Relaxed structures from a DFT study of interstitial O at the coincidence interface of IrAl(110) with Ta-terminated WC-type TaN(0001)

They can include metastable forms and reference structures, such as a clean host or a free molecule. Learned potentials proposed many of the starting structures, and made any amorphous part.

A slab (Al54Ir54N48OTa64), relaxed in r2SCAN with the first 50 atoms held:
221
Lattice="8.9807 4.2335 0 -8.9807 8.4671 0 0 0 34.85" pbc="T T F"
N -1.95 5.707 13.745
N 2.542 7.819 13.743
N -0.244 8.087 13.735
N -3.048 8.346 13.741
N 0.279 0.396 13.771
N 4.77 2.49 13.796
N 1.943 2.751 13.801
N -0.867 3.027 13.798
N 6.431 4.882 13.774
N 3.621 5.139 13.768
N 0.834 5.423 13.755
N -4.744 5.977 13.754
N 5.324 7.54 13.77
N -5.87 8.606 13.757
N 1.433 10.465 13.773
N -1.383 10.711 13.787
Ta 7.754 3.913 15.245
Ta 4.907 4.146 15.25
Ta 2.093 4.402 15.232
Ta -0.686 4.708 15.226
Ta -3.432 4.993 15.222
Ta 3.816 6.78 15.239
Ta 1.089 7.094 15.209
Ta -1.684 7.385 15.189
Ta -4.498 7.653 15.209
Ta -7.346 7.911 15.234
Ta 2.78 9.493 15.228
Ta -0.026 9.739 15.248
Ta 3.264 1.744 15.273
Ta 0.398 1.987 15.285
Ta 6.559 6.486 15.271
Ta -2.857 9.975 15.262
Ir -1.328 6.019 17.545
Ir 1.797 1.844 17.639
Al -2.725 3.888 17.629
Al 6.279 3.965 17.634
Ir 1.757 6.003 17.62
Ir -4.348 6.069 17.555
Al 3.213 8.14 17.605
Al -5.789 8.193 17.612
Al -2.82 8.19 17.594
Al 0.174 8.168 17.595
Ir -4.238 10.334 17.624
Ir -1.291 10.347 17.609
Ir 1.663 10.329 17.58
Al 0.239 12.428 17.623
Ir -1.173 1.817 17.67
Al 0.322 3.906 17.663
Al 3.326 3.947 17.651
Ir 4.801 6.023 17.682
O 0.837 5.449 5.29
Ta 3.285 1.807 6.512
Ta 0.473 2.052 6.522
Ta -2.332 2.333 6.511
Ta 7.77 3.924 6.506
Ta 4.966 4.184 6.509
Ta 2.166 4.443 6.496
Ta -0.659 4.714 6.49
Ta -3.463 4.983 6.504
Ta 3.861 6.843 6.518
Ta 1.031 7.094 6.48
Ta -1.794 7.383 6.514
Ta -4.581 7.631 6.498
Ta -7.382 7.896 6.508
Ta 2.713 9.481 6.5
Ta -0.086 9.75 6.506
Ta -2.89 10.015 6.508
N 0.285 0.404 7.984
N 4.778 2.513 7.986
N 1.974 2.779 7.985
N -0.845 3.044 7.983
N 6.458 4.894 7.985
N 3.652 5.15 7.983
N 0.844 5.423 7.968
N -1.965 5.681 7.975
N -4.768 5.957 7.976
N 5.329 7.537 7.98
N 2.525 7.81 7.974
N -0.27 8.077 7.973
N -3.078 8.335 7.977
N -5.888 8.601 7.982
N 1.409 10.459 7.979
N -1.397 10.721 7.983
Ta 3.283 1.801 9.417
Ta 0.473 2.068 9.418
Ta -2.336 2.327 9.416
Ta 7.771 3.919 9.416
Ta 4.963 4.179 9.417
Ta 2.158 4.443 9.412
Ta -0.652 4.707 9.407
Ta -3.455 4.974 9.407
Ta 3.838 6.824 9.409
Ta 1.037 7.095 9.402
Ta -1.766 7.356 9.402
Ta -4.574 7.622 9.406
Ta -7.382 7.891 9.413
Ta 2.721 9.476 9.406
Ta -0.083 9.742 9.409
Ta -2.889 10.005 9.414
N 0.284 0.396 10.876
N 4.776 2.51 10.877
N 1.965 2.773 10.878
N -0.844 3.037 10.876
N 6.455 4.889 10.878
N 3.648 5.151 10.874
N 0.843 5.419 10.864
N -1.959 5.686 10.861
N -4.763 5.955 10.86
N 5.333 7.535 10.87
N 2.532 7.805 10.862
N -0.269 8.073 10.857
N -3.076 8.336 10.859
N -5.887 8.599 10.868
N 1.413 10.456 10.866
N -1.396 10.718 10.871
Ta 3.279 1.799 12.336
Ta 0.464 2.062 12.34
Ta -2.343 2.325 12.334
Ta 7.767 3.917 12.337
Ta 4.955 4.175 12.337
Ta 2.148 4.439 12.328
Ta -0.653 4.707 12.32
Ta -3.453 4.978 12.317
Ta 3.838 6.826 12.322
Ta 1.04 7.096 12.308
Ta -1.759 7.364 12.303
Ta -4.566 7.629 12.314
Ta -7.38 7.892 12.329
Ta 2.727 9.482 12.317
Ta -0.076 9.747 12.322
Ta -2.887 10.007 12.329
Al -5.768 6.038 19.7
Al -2.776 6.035 19.68
Al 0.229 6.041 19.685
Al 3.242 6.046 19.731
Ir -1.275 8.158 19.735
Ir 1.72 8.159 19.737
Al -2.746 10.283 19.749
Al 0.231 10.278 19.724
Al 0.267 1.816 19.779
Al 3.255 1.817 19.77
Ir -1.245 3.924 19.771
Ir 1.762 3.918 19.798
Ir 4.756 3.924 19.818
Ir 7.74 3.937 19.812
Al 6.251 6.048 19.768
Ir -7.24 8.175 19.785
Ir -4.259 8.169 19.756
Ir 4.725 8.161 19.754
Ir -4.252 6.045 21.842
Ir -1.258 6.045 21.839
Ir -1.248 1.817 21.889
Ir 1.748 1.81 21.89
Al -2.753 3.933 21.869
Al 0.247 3.933 21.881
Al 3.246 3.93 21.896
Al 6.239 3.927 21.9
Ir 1.737 6.048 21.852
Ir 4.735 6.051 21.875
Al -5.743 8.156 21.88
Al -2.753 8.154 21.865
Al 0.237 8.156 21.856
Al 3.23 8.162 21.859
Ir -4.24 10.269 21.883
Ir -1.251 10.268 21.867
Ir 1.737 10.274 21.852
Al 0.248 12.392 21.893
Al 0.247 1.811 24.011
Al 3.242 1.808 24.011
Ir -1.253 3.932 23.967
Ir 1.742 3.93 23.974
Ir 4.737 3.927 23.98
Ir 7.731 3.924 23.98
Al -5.743 6.041 23.989
Al -2.751 6.043 23.984
Al 0.241 6.046 23.986
Al 3.235 6.047 23.995
Al 6.231 6.047 24.006
Ir -7.238 8.155 23.974
Ir -4.246 8.155 23.968
Ir -1.253 8.157 23.96
Ir 1.739 8.161 23.957
Ir 4.732 8.165 23.961
Al -2.747 10.272 24.006
Al 0.245 10.273 23.997
Ir -4.246 6.042 26.04
Ir -1.253 6.044 26.039
Ir 1.74 6.045 26.041
Ir 4.733 6.045 26.047
Ir -1.251 10.274 26.048
Ir 1.742 10.274 26.043
Ir -1.252 1.811 26.051
Ir 1.743 1.809 26.053
Al -2.75 3.929 26.139
Al 0.244 3.929 26.143
Al 3.238 3.928 26.148
Al -5.741 8.157 26.145
Al -2.748 8.157 26.141
Al 0.244 8.159 26.137
Al 3.237 8.161 26.137
Ir -4.244 10.274 26.053
Al 0.246 12.392 26.149
Al 6.233 3.926 26.151
Ir -1.254 3.927 28.124
Ir 1.74 3.927 28.127
Ir 4.734 3.926 28.13
Ir 7.73 3.925 28.13
Ir -7.238 8.157 28.129
Ir -4.244 8.157 28.127
Ir -1.251 8.158 28.123
Ir 1.742 8.159 28.122
Ir 4.734 8.16 28.123
Al -5.742 6.042 28.344
Al -2.749 6.042 28.341
Al 0.244 6.044 28.342
Al 3.236 6.044 28.345
Al 6.231 6.044 28.348
Al 0.246 10.274 28.348
Al 0.245 1.81 28.35
Al 3.239 1.809 28.351
Al -2.748 10.275 28.35

A slab (Al54Ir54N48OTa64), relaxed in r2SCAN with the first 50 atoms held:
221
Lattice="8.9807 4.2335 0 -8.9807 8.4671 0 0 0 34.85" pbc="T T F"
N -1.95 5.707 13.745
N 2.542 7.819 13.743
N -0.244 8.087 13.735
N -3.048 8.346 13.741
N 0.279 0.396 13.771
N 4.77 2.49 13.796
N 1.943 2.751 13.801
N -0.867 3.027 13.798
N 6.431 4.882 13.774
N 3.621 5.139 13.768
N 0.834 5.423 13.755
N -4.744 5.977 13.754
N 5.324 7.54 13.77
N -5.87 8.606 13.757
N 1.433 10.465 13.773
N -1.383 10.711 13.787
Ta 7.754 3.913 15.245
Ta 4.907 4.146 15.25
Ta 2.093 4.402 15.232
Ta -0.686 4.708 15.226
Ta -3.432 4.993 15.222
Ta 3.816 6.78 15.239
Ta 1.089 7.094 15.209
Ta -1.684 7.385 15.189
Ta -4.498 7.653 15.209
Ta -7.346 7.911 15.234
Ta 2.78 9.493 15.228
Ta -0.026 9.739 15.248
Ta 3.264 1.744 15.273
Ta 0.398 1.987 15.285
Ta 6.559 6.486 15.271
Ta -2.857 9.975 15.262
Ir -1.328 6.019 17.545
Ir 1.797 1.844 17.639
Al -2.725 3.888 17.629
Al 6.279 3.965 17.634
Ir 1.757 6.003 17.62
Ir -4.348 6.069 17.555
Al 3.213 8.14 17.605
Al -5.789 8.193 17.612
Al -2.82 8.19 17.594
Al 0.174 8.168 17.595
Ir -4.238 10.334 17.624
Ir -1.291 10.347 17.609
Ir 1.663 10.329 17.58
Al 0.239 12.428 17.623
Ir -1.173 1.817 17.67
Al 0.322 3.906 17.663
Al 3.326 3.947 17.651
Ir 4.801 6.023 17.682
Ta 3.279 1.807 6.509
Ta 0.472 2.071 6.51
Ta -2.334 2.334 6.508
Ta 7.769 3.925 6.51
Ta 4.963 4.188 6.51
Ta 2.157 4.451 6.507
Ta -0.649 4.716 6.504
Ta -3.456 4.981 6.502
Ta 3.841 6.833 6.505
Ta 1.035 7.098 6.501
Ta -1.772 7.364 6.5
Ta -4.579 7.629 6.502
Ta -7.386 7.894 6.507
Ta 2.719 9.481 6.502
Ta -0.088 9.746 6.503
Ta -2.895 10.011 6.506
N 0.283 0.398 7.984
N 4.774 2.515 7.984
N 1.967 2.778 7.985
N -0.839 3.041 7.984
N 6.457 4.895 7.985
N 3.651 5.159 7.983
N 0.845 5.423 7.979
N -1.96 5.689 7.976
N -4.766 5.955 7.976
N 5.336 7.54 7.98
N 2.531 7.806 7.977
N -0.275 8.072 7.974
N -3.082 8.338 7.976
N -5.89 8.602 7.98
N 1.408 10.454 7.978
N -1.399 10.719 7.981
Ta 3.28 1.801 9.416
Ta 0.472 2.064 9.418
Ta -2.334 2.328 9.415
Ta 7.771 3.918 9.416
Ta 4.963 4.18 9.416
Ta 2.157 4.444 9.413
Ta -0.649 4.709 9.409
Ta -3.453 4.975 9.406
Ta 3.842 6.826 9.409
Ta 1.037 7.092 9.403
Ta -1.768 7.358 9.401
Ta -4.575 7.624 9.405
Ta -7.383 7.888 9.412
Ta 2.722 9.475 9.405
Ta -0.084 9.741 9.408
Ta -2.892 10.005 9.411
N 0.283 0.394 10.876
N 4.774 2.51 10.876
N 1.964 2.772 10.877
N -0.843 3.036 10.876
N 6.455 4.889 10.878
N 3.649 5.152 10.874
N 0.844 5.419 10.866
N -1.959 5.687 10.861
N -4.762 5.955 10.861
N 5.335 7.536 10.87
N 2.534 7.805 10.862
N -0.269 8.073 10.857
N -3.077 8.337 10.859
N -5.888 8.599 10.868
N 1.413 10.454 10.865
N -1.396 10.717 10.871
Ta 3.278 1.799 12.335
Ta 0.464 2.061 12.34
Ta -2.342 2.325 12.334
Ta 7.767 3.916 12.336
Ta 4.955 4.175 12.337
Ta 2.148 4.439 12.328
Ta -0.653 4.707 12.321
Ta -3.453 4.978 12.316
Ta 3.838 6.826 12.322
Ta 1.041 7.096 12.309
Ta -1.759 7.364 12.303
Ta -4.567 7.629 12.313
Ta -7.38 7.891 12.328
Ta 2.728 9.482 12.316
Ta -0.077 9.747 12.321
Ta -2.888 10.007 12.328
Al -5.769 6.036 19.7
Al -2.776 6.034 19.679
Al 0.23 6.039 19.685
Al 3.243 6.044 19.73
Ir -1.275 8.156 19.736
Ir 1.72 8.158 19.737
Al -2.746 10.281 19.75
Al 0.23 10.277 19.724
Al 0.268 1.813 19.781
Al 3.256 1.816 19.771
Ir -1.245 3.92 19.771
Ir 1.762 3.917 19.798
Ir 4.756 3.921 19.818
Ir 7.74 3.934 19.812
Al 6.251 6.045 19.768
Ir -7.24 8.173 19.785
Ir -4.26 8.167 19.757
Ir 4.726 8.158 19.754
Ir -4.253 6.04 21.842
Ir -1.259 6.04 21.838
Ir -1.248 1.811 21.89
Ir 1.75 1.808 21.893
Al -2.753 3.929 21.868
Al 0.25 3.93 21.882
Al 3.246 3.927 21.895
Al 6.239 3.923 21.9
Ir 1.737 6.046 21.852
Ir 4.735 6.045 21.876
Al -5.744 8.155 21.881
Al -2.754 8.152 21.863
Al 0.234 8.155 21.855
Al 3.231 8.159 21.856
Ir -4.239 10.267 21.888
Ir -1.253 10.266 21.872
Ir 1.735 10.271 21.854
Al 0.248 12.389 21.891
Al 0.251 1.81 24.009
Al 3.253 1.805 24.024
Ir -1.251 3.923 23.966
Ir 1.749 3.929 23.977
Ir 4.737 3.923 23.984
Ir 7.73 3.92 23.982
Al -5.745 6.04 23.985
Al -2.751 6.037 23.983
Al 0.241 6.042 23.983
Al 3.234 6.046 23.994
Al 6.231 6.05 24.012
Ir -7.243 8.155 23.975
Ir -4.244 8.153 23.969
Ir -1.258 8.155 23.96
Ir 1.736 8.162 23.954
Ir 4.731 8.156 23.96
Al -2.748 10.269 24.019
Al 0.232 10.273 24.008
Ir -4.252 6.04 26.032
Ir -1.251 6.041 26.03
Ir 1.738 6.046 26.042
Ir 1.731 10.281 26.044
Ir -1.23 1.811 26.056
Ir 1.754 1.812 26.058
Al -2.747 3.934 26.132
Al 0.255 3.932 26.131
Al 6.231 3.942 26.122
Ir 4.718 6.048 26.055
Al -5.753 8.158 26.12
Al 0.246 8.161 26.111
Al 3.233 8.165 26.126
Ir -4.227 10.282 26.095
Ir -1.272 10.283 26.09
Al 3.256 3.93 26.167
Al -2.75 8.14 26.156
Al 0.228 12.393 26.167
Ir 1.75 3.933 28.13
Ir -1.226 3.97 28.117
Ir -4.314 8.124 28.12
Ir -1.19 8.126 28.117
Ir -7.246 8.161 28.129
Ir 1.737 8.159 28.112
Ir 4.724 8.202 28.117
Ir 4.815 4.056 28.167
Ir 7.642 4.053 28.164
Al 0.237 1.823 28.345
Al 3.236 1.83 28.32
Al -2.743 6.061 28.329
Al 6.235 6.195 28.331
Al 0.247 10.292 28.316
Al -5.776 6.028 28.356
Al 0.278 6.038 28.374
Al 3.241 6.064 28.353
Al -2.751 10.006 28.451
O 6.232 3.02 29.39

A slab (Al54Ir54N48OTa64), relaxed in r2SCAN with the first 50 atoms held:
221
Lattice="8.9807 4.2335 0 -8.9807 8.4671 0 0 0 34.85" pbc="T T F"
N -1.95 5.707 13.745
N 2.542 7.819 13.743
N -0.244 8.087 13.735
N -3.048 8.346 13.741
N 0.279 0.396 13.771
N 4.77 2.49 13.796
N 1.943 2.751 13.801
N -0.867 3.027 13.798
N 6.431 4.882 13.774
N 3.621 5.139 13.768
N 0.834 5.423 13.755
N -4.744 5.977 13.754
N 5.324 7.54 13.77
N -5.87 8.606 13.757
N 1.433 10.465 13.773
N -1.383 10.711 13.787
Ta 7.754 3.913 15.245
Ta 4.907 4.146 15.25
Ta 2.093 4.402 15.232
Ta -0.686 4.708 15.226
Ta -3.432 4.993 15.222
Ta 3.816 6.78 15.239
Ta 1.089 7.094 15.209
Ta -1.684 7.385 15.189
Ta -4.498 7.653 15.209
Ta -7.346 7.911 15.234
Ta 2.78 9.493 15.228
Ta -0.026 9.739 15.248
Ta 3.264 1.744 15.273
Ta 0.398 1.987 15.285
Ta 6.559 6.486 15.271
Ta -2.857 9.975 15.262
Ir -1.328 6.019 17.545
Ir 1.797 1.844 17.639
Al -2.725 3.888 17.629
Al 6.279 3.965 17.634
Ir 1.757 6.003 17.62
Ir -4.348 6.069 17.555
Al 3.213 8.14 17.605
Al -5.789 8.193 17.612
Al -2.82 8.19 17.594
Al 0.174 8.168 17.595
Ir -4.238 10.334 17.624
Ir -1.291 10.347 17.609
Ir 1.663 10.329 17.58
Al 0.239 12.428 17.623
Ir -1.173 1.817 17.67
Al 0.322 3.906 17.663
Al 3.326 3.947 17.651
Ir 4.801 6.023 17.682
O 2.501 7.535 5.082
Ta 2.695 9.464 5.213
Ta 3.282 1.773 6.505
Ta 0.464 2.06 6.511
Ta -2.342 2.35 6.507
Ta 7.802 3.918 6.521
Ta 4.96 4.189 6.513
Ta 2.15 4.422 6.521
Ta -0.668 4.741 6.504
Ta -3.591 5.033 6.542
Ta 3.819 6.863 6.498
Ta 1.056 7.122 6.486
Ta -1.794 7.375 6.51
Ta -4.606 7.558 6.516
Ta -7.377 7.799 6.528
Ta 0.047 9.773 6.543
Ta -2.86 10.012 6.503
N 0.279 0.407 7.989
N 4.777 2.508 7.973
N 1.965 2.773 7.976
N -0.849 3.043 7.976
N 6.454 4.9 7.976
N 3.653 5.143 7.981
N 0.832 5.41 7.973
N -1.961 5.7 7.975
N 5.317 7.548 7.983
N 2.516 7.727 8.029
N -0.26 8.077 7.974
N -3.071 8.35 7.979
N -5.888 8.601 8.001
N -1.396 10.726 7.981
N -4.714 6.003 8.067
N 1.369 10.502 8.066
Ta 2.723 9.473 9.343
Ta 3.281 1.801 9.415
Ta 0.467 2.066 9.417
Ta -2.34 2.331 9.413
Ta 7.765 3.923 9.42
Ta 4.962 4.179 9.415
Ta 2.154 4.438 9.412
Ta -0.652 4.712 9.407
Ta -3.452 4.984 9.415
Ta 3.834 6.816 9.41
Ta 1.041 7.082 9.403
Ta -1.76 7.365 9.404
Ta -4.567 7.629 9.416
Ta -7.388 7.891 9.421
Ta -0.082 9.748 9.416
Ta -2.888 10.009 9.411
N 0.279 0.399 10.883
N 4.774 2.511 10.876
N 1.963 2.771 10.878
N -0.845 3.037 10.876
N 6.453 4.892 10.879
N 3.647 5.148 10.877
N 0.842 5.414 10.87
N -1.957 5.689 10.867
N -4.765 5.955 10.862
N 5.334 7.535 10.878
N 2.533 7.804 10.856
N -0.268 8.073 10.867
N -3.073 8.342 10.866
N -5.887 8.605 10.881
N 1.417 10.453 10.865
N -1.398 10.721 10.877
Ta 3.278 1.799 12.336
Ta 0.463 2.062 12.34
Ta -2.344 2.326 12.334
Ta 7.766 3.918 12.337
Ta 4.954 4.175 12.336
Ta 2.147 4.437 12.328
Ta -0.653 4.707 12.321
Ta -3.454 4.978 12.316
Ta 3.837 6.826 12.319
Ta 1.042 7.096 12.306
Ta -1.758 7.365 12.304
Ta -4.566 7.629 12.314
Ta -7.38 7.891 12.328
Ta 2.728 9.481 12.301
Ta -0.075 9.748 12.321
Ta -2.887 10.008 12.329
Al -5.768 6.038 19.699
Al -2.776 6.036 19.68
Al 0.229 6.041 19.684
Al 3.242 6.046 19.73
Ir -1.275 8.158 19.735
Ir 1.72 8.159 19.737
Al -2.746 10.283 19.748
Al 0.231 10.278 19.723
Al 0.267 1.816 19.779
Al 3.255 1.817 19.769
Ir -1.245 3.924 19.772
Ir 1.762 3.918 19.798
Ir 4.756 3.925 19.818
Ir 7.74 3.937 19.812
Al 6.251 6.049 19.768
Ir -7.24 8.175 19.785
Ir -4.259 8.169 19.756
Ir 4.725 8.162 19.754
Ir -4.252 6.045 21.842
Ir -1.258 6.046 21.839
Ir -1.248 1.818 21.889
Ir 1.748 1.81 21.891
Al -2.753 3.934 21.869
Al 0.247 3.934 21.881
Al 3.246 3.93 21.895
Al 6.239 3.927 21.9
Ir 1.737 6.048 21.852
Ir 4.735 6.051 21.875
Al -5.743 8.157 21.879
Al -2.754 8.154 21.865
Al 0.237 8.156 21.856
Al 3.23 8.162 21.859
Ir -4.24 10.27 21.883
Ir -1.251 10.268 21.867
Ir 1.737 10.274 21.852
Al 0.248 12.393 21.893
Al 0.247 1.812 24.011
Al 3.242 1.808 24.011
Ir -1.253 3.933 23.967
Ir 1.742 3.931 23.974
Ir 4.737 3.927 23.98
Ir 7.731 3.924 23.98
Al -5.743 6.042 23.989
Al -2.751 6.044 23.984
Al 0.241 6.046 23.986
Al 3.235 6.048 23.995
Al 6.231 6.048 24.006
Ir -7.238 8.156 23.974
Ir -4.246 8.155 23.968
Ir -1.253 8.157 23.96
Ir 1.738 8.161 23.957
Ir 4.732 8.165 23.961
Al -2.747 10.273 24.006
Al 0.245 10.273 23.997
Ir -4.246 6.043 26.04
Ir -1.253 6.045 26.039
Ir 1.74 6.046 26.041
Ir 4.733 6.046 26.047
Ir -1.251 10.274 26.048
Ir 1.742 10.275 26.043
Ir -1.252 1.811 26.051
Ir 1.742 1.81 26.053
Al -2.751 3.929 26.139
Al 0.244 3.93 26.143
Al 3.238 3.928 26.148
Al -5.742 8.158 26.145
Al -2.749 8.158 26.14
Al 0.244 8.159 26.137
Al 3.237 8.161 26.137
Ir -4.244 10.275 26.052
Al 0.246 12.392 26.149
Al 6.232 3.927 26.15
Ir -1.254 3.928 28.124
Ir 1.74 3.928 28.127
Ir 4.734 3.927 28.13
Ir 7.73 3.926 28.13
Ir -7.238 8.158 28.129
Ir -4.244 8.157 28.126
Ir -1.252 8.158 28.123
Ir 1.742 8.16 28.122
Ir 4.734 8.161 28.122
Al -5.742 6.042 28.344
Al -2.749 6.043 28.341
Al 0.244 6.044 28.341
Al 3.236 6.044 28.345
Al 6.23 6.044 28.347
Al 0.246 10.275 28.348
Al 0.245 1.81 28.35
Al 3.239 1.809 28.351
Al -2.748 10.276 28.35

A slab (Al54Ir54N48Ta64), relaxed in r2SCAN with the first 50 atoms held:
220
Lattice="8.9807 4.2335 0 -8.9807 8.4671 0 0 0 34.85" pbc="T T F"
N -1.95 5.707 13.745
N 2.542 7.819 13.743
N -0.244 8.087 13.735
N -3.048 8.346 13.741
N 0.279 0.396 13.771
N 4.77 2.49 13.796
N 1.943 2.751 13.801
N -0.867 3.027 13.798
N 6.431 4.882 13.774
N 3.621 5.139 13.768
N 0.834 5.423 13.755
N -4.744 5.977 13.754
N 5.324 7.54 13.77
N -5.87 8.606 13.757
N 1.433 10.465 13.773
N -1.383 10.711 13.787
Ta 7.754 3.913 15.245
Ta 4.907 4.146 15.25
Ta 2.093 4.402 15.232
Ta -0.686 4.708 15.226
Ta -3.432 4.993 15.222
Ta 3.816 6.78 15.239
Ta 1.089 7.094 15.209
Ta -1.684 7.385 15.189
Ta -4.498 7.653 15.209
Ta -7.346 7.911 15.234
Ta 2.78 9.493 15.228
Ta -0.026 9.739 15.248
Ta 3.264 1.744 15.273
Ta 0.398 1.987 15.285
Ta 6.559 6.486 15.271
Ta -2.857 9.975 15.262
Ir -1.328 6.019 17.545
Ir 1.797 1.844 17.639
Al -2.725 3.888 17.629
Al 6.279 3.965 17.634
Ir 1.757 6.003 17.62
Ir -4.348 6.069 17.555
Al 3.213 8.14 17.605
Al -5.789 8.193 17.612
Al -2.82 8.19 17.594
Al 0.174 8.168 17.595
Ir -4.238 10.334 17.624
Ir -1.291 10.347 17.609
Ir 1.663 10.329 17.58
Al 0.239 12.428 17.623
Ir -1.173 1.817 17.67
Al 0.322 3.906 17.663
Al 3.326 3.947 17.651
Ir 4.801 6.023 17.682
Ta 2.71 9.45 5.268
Ta 3.275 1.779 6.503
Ta 0.468 2.064 6.51
Ta -2.35 2.352 6.504
Ta 7.794 3.911 6.518
Ta 4.955 4.191 6.505
Ta 2.155 4.474 6.507
Ta -0.662 4.736 6.5
Ta -3.567 5.029 6.531
Ta 3.777 6.922 6.523
Ta 1.106 7.17 6.513
Ta -1.778 7.369 6.505
Ta -4.61 7.534 6.518
Ta -7.37 7.778 6.522
Ta 0.033 9.769 6.527
Ta -2.877 10 6.504
N 0.278 0.403 7.98
N 4.773 2.511 7.97
N 1.964 2.77 7.972
N -0.848 3.045 7.971
N 6.451 4.902 7.972
N 3.647 5.149 7.978
N 0.84 5.414 7.973
N -1.954 5.7 7.974
N 5.322 7.553 7.997
N -0.261 8.082 7.992
N -3.071 8.345 7.973
N -5.889 8.594 7.996
N -1.402 10.726 7.974
N -4.711 5.997 8.069
N 2.517 7.735 8.071
N 1.367 10.496 8.066
Ta 3.279 1.799 9.411
Ta 0.468 2.064 9.414
Ta -2.337 2.331 9.412
Ta 7.763 3.925 9.416
Ta 4.96 4.179 9.411
Ta 2.154 4.436 9.41
Ta -0.648 4.712 9.405
Ta -3.448 4.985 9.416
Ta 3.839 6.818 9.418
Ta 1.038 7.085 9.412
Ta -1.76 7.366 9.404
Ta -4.567 7.628 9.414
Ta -7.389 7.89 9.418
Ta 2.724 9.476 9.351
Ta -0.085 9.751 9.415
Ta -2.89 10.008 9.409
N 0.279 0.398 10.88
N 4.773 2.511 10.874
N 1.963 2.77 10.876
N -0.844 3.037 10.874
N 6.452 4.891 10.877
N 3.647 5.147 10.877
N 0.843 5.413 10.87
N -1.955 5.69 10.867
N -4.764 5.956 10.864
N 5.337 7.535 10.881
N 2.534 7.804 10.865
N -0.27 8.074 10.869
N -3.073 8.343 10.866
N -5.887 8.605 10.879
N 1.416 10.454 10.866
N -1.4 10.722 10.875
Ta 3.278 1.799 12.335
Ta 0.463 2.062 12.339
Ta -2.343 2.326 12.334
Ta 7.765 3.918 12.336
Ta 4.954 4.175 12.336
Ta 2.147 4.437 12.328
Ta -0.653 4.707 12.321
Ta -3.453 4.978 12.316
Ta 3.838 6.826 12.322
Ta 1.041 7.096 12.309
Ta -1.758 7.366 12.305
Ta -4.566 7.63 12.314
Ta -7.38 7.892 12.327
Ta 2.728 9.481 12.303
Ta -0.076 9.748 12.321
Ta -2.888 10.008 12.328
Al -5.768 6.038 19.7
Al -2.776 6.036 19.68
Al 0.229 6.041 19.684
Al 3.242 6.046 19.73
Ir -1.275 8.158 19.735
Ir 1.72 8.159 19.738
Al -2.746 10.283 19.748
Al 0.231 10.278 19.723
Al 0.267 1.815 19.779
Al 3.255 1.817 19.769
Ir -1.245 3.923 19.772
Ir 1.762 3.918 19.798
Ir 4.756 3.924 19.818
Ir 7.74 3.937 19.812
Al 6.251 6.048 19.768
Ir -7.24 8.175 19.785
Ir -4.259 8.169 19.756
Ir 4.725 8.161 19.755
Ir -4.253 6.044 21.842
Ir -1.258 6.045 21.839
Ir -1.248 1.817 21.889
Ir 1.748 1.81 21.891
Al -2.753 3.933 21.869
Al 0.247 3.933 21.881
Al 3.246 3.93 21.895
Al 6.239 3.927 21.9
Ir 1.737 6.047 21.852
Ir 4.735 6.051 21.875
Al -5.743 8.156 21.88
Al -2.754 8.154 21.865
Al 0.237 8.155 21.856
Al 3.23 8.161 21.859
Ir -4.24 10.269 21.883
Ir -1.251 10.268 21.867
Ir 1.737 10.273 21.852
Al 0.248 12.392 21.893
Al 0.247 1.811 24.011
Al 3.242 1.807 24.011
Ir -1.253 3.932 23.967
Ir 1.742 3.93 23.974
Ir 4.737 3.926 23.98
Ir 7.731 3.923 23.98
Al -5.743 6.041 23.989
Al -2.751 6.043 23.984
Al 0.241 6.045 23.986
Al 3.235 6.046 23.995
Al 6.231 6.046 24.006
Ir -7.238 8.155 23.974
Ir -4.246 8.154 23.968
Ir -1.254 8.156 23.96
Ir 1.738 8.16 23.957
Ir 4.732 8.164 23.961
Al -2.747 10.272 24.006
Al 0.245 10.272 23.997
Ir -4.246 6.041 26.04
Ir -1.253 6.043 26.039
Ir 1.739 6.045 26.041
Ir 4.733 6.045 26.047
Ir -1.251 10.273 26.048
Ir 1.742 10.273 26.043
Ir -1.253 1.81 26.051
Ir 1.742 1.808 26.053
Al -2.751 3.928 26.139
Al 0.243 3.928 26.143
Al 3.238 3.927 26.148
Al -5.742 8.156 26.145
Al -2.749 8.156 26.141
Al 0.244 8.158 26.137
Al 3.237 8.16 26.137
Ir -4.244 10.273 26.052
Al 0.246 12.391 26.149
Al 6.232 3.925 26.15
Ir -1.254 3.926 28.124
Ir 1.739 3.926 28.127
Ir 4.734 3.925 28.13
Ir 7.729 3.924 28.13
Ir -7.238 8.156 28.129
Ir -4.245 8.156 28.126
Ir -1.251 8.157 28.123
Ir 1.741 8.158 28.122
Ir 4.734 8.159 28.123
Al -5.742 6.04 28.344
Al -2.749 6.041 28.341
Al 0.243 6.042 28.342
Al 3.236 6.043 28.345
Al 6.23 6.042 28.348
Al 0.246 10.274 28.348
Al 0.244 1.808 28.35
Al 3.239 1.808 28.351
Al -2.748 10.274 28.35
